Relaxed structures: Fm-3m Au(100) on I-42d CuBSe2(110)

8 cells of Au(100) on 2 of CuBSe2(110), with [01-1] along [1-11]; the film is strained by +4.8% and +1.5% in the plane and −5.7% along its normal. The learned potential PET-MAD placed the film on the substrate, for up to three pairs of terminations. DFT then relaxed up to 6 Å on each side of the interface, with the rest of the substrate held and the rest of the film rigid, and the same atoms of each slab alone.

The interface (Au48B20Cu20Se40), relaxed in r2SCAN+rVV10:
128
Lattice="6.0952 0 0 3.0293 11.7986 0 0 0 43.2" pbc="T T F"
Se 5.229 0.95 6.959
Se 3.696 6.85 6.959
Se 1.321 3.395 7.613
Se 5.883 9.294 7.613
Cu 1.894 5.713 7.89
Cu 6.456 11.612 7.89
B 5.563 2.562 7.958
B 4.03 8.461 7.958
Cu 5.966 0.221 9.123
Cu 4.433 6.121 9.123
Se 4.337 3.617 9.154
Se 2.804 9.516 9.154
B 2.36 2.938 9.334
B 6.922 8.837 9.334
Se 2.181 0.868 9.541
Se 6.743 6.767 9.541
Se 1.467 3.819 11.034
Se 6.029 9.718 11.034
Cu 5.363 2.962 11.215
B 7.603 5.894 11.213
Cu 3.83 8.861 11.215
B 6.07 11.793 11.213
Se 5.032 0.606 11.348
Se 3.5 6.506 11.348
Se 1.989 0.601 12.892
Se 6.551 6.501 12.892
B 0 0 13.064
Cu 2.281 2.95 13.064
B 4.562 5.899 13.064
Cu 6.843 8.849 13.064
Se 4.48 3.823 13.236
Se 2.947 9.722 13.236
Se 5.247 0.874 14.757
Se 3.714 6.773 14.757
Cu 3.048 0 14.929
B 5.329 2.95 14.929
Cu 1.515 5.899 14.929
B 3.796 8.849 14.929
Se 1.222 3.551 15.101
Se 5.785 9.45 15.101
Se 4.27 3.551 16.621
Se 2.737 9.45 16.621
Cu 0 0 16.793
B 2.281 2.95 16.793
Cu 4.562 5.899 16.793
B 6.843 8.849 16.793
Se 2.199 0.874 16.965
Se 6.762 6.773 16.965
Se 1.433 3.823 18.485
Se 5.995 9.722 18.485
B 3.048 0 18.657
Cu 5.329 2.95 18.657
B 1.515 5.899 18.657
Cu 3.796 8.849 18.657
Se 5.037 0.601 18.829
Se 3.503 6.501 18.829
Se 1.983 0.598 20.342
Se 6.542 6.529 20.339
Cu 2.321 2.956 20.514
B 4.567 5.893 20.53
B 3.028 11.77 20.508
Cu 6.805 8.887 20.569
Se 4.526 3.821 20.699
Se 2.934 9.695 20.695
Se 5.226 0.858 22.165
Se 3.707 6.732 22.247
Cu 1.515 5.815 22.291
Cu 6.065 11.707 22.336
B 5.427 2.917 22.366
B 3.768 8.817 22.41
Se 1.304 3.508 22.589
Se 5.73 9.393 22.633
Se 4.385 3.433 24.081
Se 2.616 9.438 24.062
Cu 3.088 11.76 24.136
B 2.38 2.8 24.237
Cu 4.632 5.812 24.245
B 6.752 8.664 24.293
Se 2.215 0.803 24.352
Se 6.935 6.644 24.399
Au 2.179 3.528 26.218
Au 6.005 9.138 26.221
Au 2.821 6.249 26.278
Au 5.582 2.954 26.428
Au 3.065 0.107 26.593
Au 5.634 6.05 26.612
Au 3.109 9.068 26.56
Au 5.89 0.173 26.684
Au 4.09 4.59 28.336
Au 1.293 1.792 28.396
Au 7.349 7.576 28.388
Au 4.246 1.718 28.513
Au 7.245 4.695 28.48
Au 4.295 7.56 28.505
Au 7.394 10.438 28.51
Au 4.434 10.525 28.495
Au 2.778 0.23 30.407
Au 5.861 0.221 30.404
Au 2.744 3.19 30.409
Au 5.773 3.178 30.396
Au 2.742 6.109 30.422
Au 5.774 6.107 30.403
Au 5.838 9.026 30.432
Au 2.788 9.051 30.413
Au 1.246 1.689 32.348
Au 4.293 1.689 32.348
Au 1.241 4.638 32.348
Au 4.289 4.638 32.348
Au 4.284 7.588 32.348
Au 7.332 7.588 32.348
Au 4.279 10.537 32.348
Au 7.327 10.537 32.348
Au 2.772 0.21 34.308
Au 5.82 0.21 34.308
Au 2.768 3.16 34.308
Au 5.815 3.16 34.308
Au 2.763 6.11 34.308
Au 5.811 6.11 34.308
Au 2.759 9.059 34.308
Au 5.806 9.059 34.308
Au 1.248 1.686 36.225
Au 4.296 1.686 36.225
Au 1.244 4.636 36.225
Au 4.291 4.636 36.225
Au 4.287 7.586 36.225
Au 7.334 7.586 36.225
Au 4.282 10.535 36.225
Au 7.33 10.535 36.225

The strained slab of Fm-3m Au(100) alone (Au48), relaxed in r2SCAN+rVV10:
48
Lattice="6.0952 0 0 3.0293 11.7986 0 0 0 23.04" pbc="T T F"
Au 2.772 0.197 6.667
Au 5.82 0.197 6.667
Au 2.767 3.146 6.667
Au 5.815 3.146 6.667
Au 2.763 6.096 6.667
Au 5.811 6.096 6.667
Au 2.758 9.046 6.667
Au 5.806 9.046 6.667
Au 1.244 1.67 8.58
Au 4.292 1.67 8.58
Au 1.239 4.62 8.58
Au 4.287 4.62 8.58
Au 4.282 7.569 8.58
Au 7.33 7.569 8.58
Au 4.278 10.519 8.58
Au 7.325 10.519 8.58
Au 2.769 0.197 10.543
Au 5.816 0.197 10.543
Au 2.764 3.146 10.543
Au 5.812 3.146 10.543
Au 2.76 6.096 10.543
Au 5.807 6.096 10.543
Au 2.755 9.046 10.543
Au 5.803 9.046 10.543
Au 1.243 1.672 12.495
Au 4.291 1.672 12.495
Au 1.238 4.621 12.495
Au 4.286 4.621 12.495
Au 4.282 7.571 12.495
Au 7.329 7.571 12.495
Au 4.277 10.521 12.495
Au 7.325 10.521 12.495
Au 2.77 0.194 14.456
Au 5.817 0.194 14.456
Au 2.765 3.143 14.456
Au 5.813 3.143 14.456
Au 2.761 6.093 14.456
Au 5.808 6.093 14.456
Au 2.756 9.042 14.456
Au 5.804 9.042 14.456
Au 1.246 1.669 16.373
Au 4.294 1.669 16.373
Au 1.241 4.619 16.373
Au 4.289 4.619 16.373
Au 4.284 7.569 16.373
Au 7.332 7.569 16.373
Au 4.28 10.518 16.373
Au 7.327 10.518 16.373
